Relaxed structures: amorphous Fe52P22Co18B8

A learned potential made each cell by melting and quenching, and DFT then relaxed it at 0 K.

A cell of the glass, with its volume free (8 B, 18 Co, 52 Fe and 22 P atoms), relaxed in r2SCAN:
100
Lattice="10.3622 0 0 0 10.3622 0 0 0 10.3622" pbc="T T T"
Fe 5.237 7.089 0.056
P 0.489 5.058 0.245
Fe 5.216 3.251 0.561
P 8.764 9.816 0.856
Co 2.345 6.291 1.038
Fe 10.103 7.579 0.975
Fe 9.543 3.321 1.092
Fe 2.499 3.901 1.078
Fe 6.146 9.438 1.225
Co 1.491 1.666 1.274
P 3.659 1.864 1.275
P 6.398 5.338 1.307
Fe 0.647 9.795 1.601
Fe 3.225 10.033 1.667
Co 7.43 7.203 1.808
B 1.901 8.235 1.83
Fe 5.601 1.306 2.289
P 7.761 2.656 2.292
Fe 9.548 1.236 2.355
Co 0.188 5.18 2.389
Fe 3.78 7.718 2.577
P 0.944 3.136 2.737
Fe 8.158 4.921 2.758
Co 5.963 3.728 2.919
B 4.77 9.616 2.872
Fe 8.231 9.35 3.02
P 3.154 5.47 3.07
P 9.336 6.997 3.056
Fe 3.478 3.151 3.214
Fe 1.269 7.001 3.34
P 6.126 8.174 3.321
Fe 5.411 5.999 3.371
Fe 1.998 9.233 3.863
Fe 3.696 0.715 3.959
Fe 9.49 3.317 4.038
P 10.316 10.28 3.958
Fe 6.184 10.316 4.206
Co 1.344 1.645 4.291
Fe 7.42 1.86 4.326
Co 7.623 6.867 4.327
P 5.179 2.266 4.537
Co 1.639 4.437 4.456
Fe 4.308 8.701 4.796
B 8.139 10.227 4.912
Fe 9.84 5.58 5.041
Fe 6.953 4.546 5.053
Co 3.204 6.575 5.118
Fe 9.457 8.546 5.056
Fe 4.217 4.417 5.488
P 1.253 7.51 5.532
Co 9.612 1.045 5.715
Fe 5.658 6.441 5.815
P 2.553 0.2 5.857
Fe 6.8 8.67 5.868
P 8.339 2.921 6.024
Co 3.448 2.151 6.247
Fe 0.346 3.349 6.23
Fe 4.924 0.166 6.436
P 8.154 6.648 6.412
Co 5.936 2.762 6.499
Fe 7.418 0.565 6.703
Fe 1.601 5.49 6.745
Fe 0.788 9.442 6.655
P 4.641 8.177 7.041
B 5.706 4.744 7.174
Co 10.183 7.185 7.161
Fe 7.713 4.6 7.394
P 2.196 3.396 7.502
Fe 1.154 1.344 7.602
Fe 4.125 6.063 7.739
Fe 2.367 7.779 7.659
Fe 8.392 8.685 7.678
P 9.465 0.321 7.818
B 4.597 1.75 7.968
Co 9.071 2.421 7.974
B 5.994 0.802 8.114
Fe 6.569 6.909 8.088
Co 4.31 3.714 8.183
Fe 3.254 10.16 8.191
Fe 9.929 4.997 8.294
Co 5.923 9.23 8.496
Co 6.524 2.594 8.782
B 9.213 7.192 9.005
Fe 2.157 4.894 9.081
Fe 0.048 9.068 9.117
Fe 0.87 6.846 9.302
Fe 7.637 0.388 9.374
Fe 3.003 2.108 9.431
Fe 0.716 2.963 9.439
Fe 6.201 4.938 9.445
B 3.03 6.795 9.44
P 8.264 3.544 9.593
P 1.607 0.308 9.862
Fe 5.171 0.899 10.042
Fe 7.741 8.154 10.011
Co 9.878 1.063 10.093
P 4.038 5.061 10.089
P 4.401 9.158 10.082
Fe 2.332 8.541 10.245
Fe 8.553 5.663 10.346

A cell of the glass, with its volume free (8 B, 18 Co, 52 Fe and 22 P atoms), relaxed in r2SCAN:
100
Lattice="10.3694 0 0 0 10.3694 0 0 0 10.3694" pbc="T T T"
B 6.866 0.67 0.026
Fe 4.803 1.238 0.189
Co 8.804 1.081 0.323
B 5.888 9.63 0.347
Co 1.703 7.411 0.434
Fe 1.169 10.35 0.535
P 3.112 3.268 0.644
Co 8.582 4.817 0.687
Fe 5.973 5.582 0.795
Fe 6.913 2.818 0.885
Co 9.414 7.335 1.131
P 4.453 7.529 1.112
P 0.459 2.062 1.221
Fe 3.153 5.579 1.206
P 0.314 5.346 1.26
Co 6.792 8.086 1.702
Fe 2.643 1.475 1.94
Fe 6.663 0.336 2.035
P 0.597 8.712 1.991
P 7.744 6.215 2.121
Fe 8.903 9.729 2.056
P 4.378 0.124 2.279
Co 1.623 3.959 2.304
Fe 2.872 8.748 2.344
Co 8.967 1.872 2.621
Fe 4.412 3.819 2.625
Fe 1.237 6.622 2.814
Co 6.893 4.385 2.961
Fe 4.849 6.233 3.047
Fe 0.609 0.538 3.106
Fe 9.473 5.029 3.142
P 6.9 2.218 3.268
B 2.854 5.395 3.299
Fe 5.064 8.592 3.532
P 7.34 9.103 3.718
P 0.019 3.068 3.788
Fe 7.185 6.921 4.221
Fe 5.645 0.451 4.297
Fe 2.043 2.408 4.296
P 9.924 6.775 4.319
Fe 0.711 8.82 4.322
Fe 2.992 10.364 4.28
Fe 2.935 7.298 4.534
Co 8.683 0.24 4.593
Fe 1.354 5.045 4.802
Fe 8.404 3.104 4.873
Fe 3.827 4.675 4.896
P 6.025 5.179 4.907
Fe 5.87 3.037 5.006
P 4.005 2.03 5.095
B 4.362 8.99 5.446
Fe 8.768 8.165 5.598
Fe 0.752 0.561 5.676
Fe 5.007 7.015 5.737
Fe 9.205 5.274 5.799
Fe 6.489 9.097 5.958
Fe 0.463 3.068 6.089
Co 0.875 6.989 6.076
Co 2.482 8.958 6.217
P 9.19 1.549 6.403
Fe 4.591 0.367 6.463
Fe 6.898 1.085 6.451
P 2.548 3.98 6.538
P 0.322 8.965 6.716
P 6.855 3.309 6.93
Fe 2.525 1.743 6.978
Co 3.047 6.189 7.013
Fe 7.092 6.56 6.978
Fe 5.102 4.757 7.254
Co 8.824 10.033 7.364
Fe 9.007 3.517 7.524
Fe 0.802 5.162 7.625
Fe 4.179 8.54 7.698
B 4.981 6.73 7.818
Fe 4.864 2.335 7.965
P 8.929 5.67 7.997
P 7.271 8.518 8.01
B 1.279 3.102 8.089
Co 1.747 7.668 8.375
Fe 9.543 7.96 8.425
P 3.672 0.379 8.472
Fe 10.337 1.615 8.469
Fe 1.502 10.032 8.453
Fe 5.926 10.224 8.613
Co 2.921 4.141 8.699
Fe 7.129 1.939 8.847
Fe 7.162 4.382 8.957
B 5.762 5.817 9.053
B 1.994 5.825 9.3
Co 3.833 6.466 9.456
P 9.816 9.976 9.469
Fe 2.32 1.801 9.567
Fe 0.01 6.174 9.618
Co 5.721 7.914 9.673
P 8.945 3.051 9.813
Fe 7.783 6.723 9.768
Fe 5.013 3.801 9.948
Fe 0.741 3.782 10.033
Co 7.848 9.203 10.072
Fe 3.483 9.276 10.186

A cell of the glass, with its volume free (8 B, 18 Co, 52 Fe and 22 P atoms), relaxed in r2SCAN:
100
Lattice="10.375 0 0 0 10.375 0 0 0 10.375" pbc="T T T"
P 3.673 5.2 0.092
B 1.715 2.536 0.278
P 3.203 9.565 0.366
Co 7.878 0.079 0.474
Fe 6.638 8.319 0.627
B 6.554 5.971 0.805
Fe 8.107 4.472 0.889
B 8.057 6.775 0.973
P 9.976 10.311 1.127
Co 5.336 10.246 1.184
Fe 3.481 1.603 1.312
Fe 1.095 8.643 1.411
Co 0.166 3.652 1.489
Fe 9.929 6.198 1.513
Fe 2.126 6.342 1.503
Fe 4.282 7.787 1.629
Fe 2.577 3.84 1.728
Fe 6.439 2.548 1.823
Fe 8.819 1.904 1.947
Co 4.954 5.223 1.885
Fe 8.775 8.425 2.168
Fe 1.175 1.397 2.299
Co 3.239 9.987 2.586
P 4.446 3.225 2.728
Fe 7.332 5.99 2.749
Fe 7.19 0.072 2.789
P 1.067 5.023 3.024
P 8.039 3.779 3.102
Co 6.333 8.24 3.054
P 2.389 7.924 3.183
B 5.109 9.853 3.281
Fe 9.766 0.094 3.573
Co 3.01 5.825 3.743
P 5.224 6.388 3.702
Fe 0.182 7.704 3.724
Fe 9.421 5.396 3.797
Fe 5.212 1.506 3.931
Fe 10.194 2.918 3.902
Fe 2.843 2.025 4.095
Fe 5.992 4.171 4.15
Fe 7.728 1.88 4.261
P 8.21 8.499 4.301
Fe 4.185 8.294 4.375
Fe 1.693 9.816 4.377
B 3.904 0.047 4.627
B 0.936 1.324 4.56
B 8.125 0.086 4.974
Co 6.147 9.778 5.112
P 2.934 4.138 5.174
Fe 0.855 5.299 5.388
Co 6.517 7.245 5.351
P 8.033 5.664 5.468
Fe 2.185 7.434 5.666
P 6.138 2.606 5.8
Fe 8.692 3.437 5.77
Fe 9.623 7.189 5.805
Fe 9.786 0.973 5.914
Fe 4.411 5.862 5.888
B 3.172 9.428 5.912
Co 1.132 2.941 5.953
Fe 2.183 0.844 6.415
Fe 8.288 9.084 6.413
Fe 0.591 9.108 6.462
Fe 4.667 0.704 6.643
Co 7.369 1.055 6.742
Fe 6.457 4.759 6.744
Co 4.696 8.309 6.754
Fe 2.747 4.616 7.36
Co 9.034 5.329 7.412
P 6.42 9.472 7.396
P 3.431 2.485 7.537
P 0.562 4.342 7.645
Fe 0.936 6.67 7.73
P 3.233 6.85 7.688
Fe 9.426 2.413 7.855
P 5.748 6.635 7.856
P 9.094 7.678 8.001
Fe 2.681 9.15 7.966
Fe 5.663 2.729 8.054
P 0.656 0.466 8.179
P 7.629 4.076 8.522
Fe 8.764 10.319 8.507
Fe 1.455 2.477 8.568
Co 0.547 8.744 9.031
Fe 6.275 0.4 9.13
Fe 3.736 0.773 9.11
Fe 4.804 8.856 9.201
Fe 7.63 6.276 9.337
Fe 9.703 4.314 9.604
Co 3.517 3.195 9.695
Fe 7.679 2.3 9.83
Co 1.589 4.844 9.821
Fe 2.816 7.432 9.837
Fe 5.889 4.291 10.019
Co 5.177 6.612 9.967
P 0.687 6.853 10.127
Fe 9.014 8.294 10.241
Co 1.52 0.454 10.296
Fe 9.981 1.899 10.261
P 5.333 2.048 10.323

A cell of the glass, with its volume free (8 B, 18 Co, 52 Fe and 22 P atoms), relaxed in r2SCAN:
100
Lattice="10.3627 0 0 0 10.3627 0 0 0 10.3627" pbc="T T T"
B 0.206 1.29 0.136
Fe 2.913 2.88 0.085
P 10.336 7.223 0.147
B 4.379 1.437 0.301
Co 4.516 4.927 0.335
Co 4.64 9.837 0.286
Fe 6.406 1.299 0.422
Fe 0.524 9.55 0.381
Fe 7.888 6.574 0.494
P 8.85 4.265 0.601
Fe 6.974 9.217 0.824
Fe 0.55 3.143 0.92
P 3.072 6.565 0.914
Fe 5.134 7.327 0.936
Fe 8.672 0.845 1.024
Fe 2.501 0.758 1.119
Fe 6.792 3.837 1.107
Fe 2.883 8.652 1.545
Fe 0.041 5.449 1.552
Fe 4.74 2.424 2.047
Fe 2.565 4.569 2.042
P 6.005 5.725 2.082
Fe 0.233 1.249 2.429
Fe 9.513 7.684 2.374
P 4.877 8.818 2.46
P 6.998 2.19 2.577
P 1.028 8.868 2.582
Co 9.031 3.358 2.731
P 8.592 9.714 2.695
Fe 6.393 0.062 2.777
Fe 8.116 5.55 2.757
Fe 1.701 6.681 2.848
Fe 7.032 7.87 2.819
Co 2.271 2.364 2.913
B 0.727 3.794 2.895
Fe 3.892 0.346 3.216
Fe 4.244 6.585 3.456
P 4.021 3.88 3.645
Fe 6.286 4.072 3.689
Co 8.409 1.162 3.922
Fe 10.21 5.492 4.023
B 8.573 6.939 4.18
Co 0.062 9.918 4.198
Co 2.494 8.763 4.35
P 1.942 0.673 4.378
Fe 1.985 4.374 4.494
Co 5.27 8.871 4.642
Fe 0.003 2.971 4.733
Fe 6.456 6.516 4.662
Fe 5.731 1.14 4.785
Fe 7.721 9.12 4.947
P 2.274 6.481 5.017
Fe 0.167 7.681 5.044
Fe 3.29 2.328 5.241
Fe 8.304 4.684 5.278
P 7.016 2.861 5.627
P 9.521 1.102 5.75
Fe 4.99 4.111 5.84
B 1.416 9.51 5.937
Fe 4.256 7.135 5.982
Fe 8.515 7.021 6.209
Fe 3.375 10.272 6.251
Fe 0.295 5.393 6.41
Co 1.166 1.18 6.483
P 1.444 3.401 6.503
Fe 7.607 0.853 6.65
Co 9.9 9.481 6.595
P 5.522 9.948 6.596
Co 2.856 5.154 6.796
P 6.245 5.787 6.759
Fe 2.003 7.727 6.904
Co 6.282 7.983 6.982
Fe 5.368 1.855 7.119
Fe 9.562 3.103 7.23
B 8.824 5.224 7.337
Fe 3.224 2.651 7.593
P 8.163 8.882 7.64
Fe 7.256 3.812 7.656
Fe 9.97 7.356 8.093
Co 1.594 9.647 8.117
P 1.482 5.965 8.266
Fe 4.047 8.843 8.305
Fe 7.491 6.353 8.483
Fe 4.59 6.49 8.475
Fe 9.788 0.437 8.64
Co 6.507 9.977 8.634
P 7.248 1.738 8.724
P 3.536 4.434 8.802
Fe 3.503 0.821 8.931
Co 1.033 2.478 8.859
Co 9.839 4.979 9.091
Fe 5.245 2.884 9.38
P 6.141 7.95 9.438
B 1.519 0.645 9.574
P 6.401 4.844 9.552
Co 1.961 7.624 9.633
Co 8.98 2.565 9.661
Fe 8.753 8.703 9.796
B 2.588 9.524 9.96
Fe 1.796 5.062 10.202
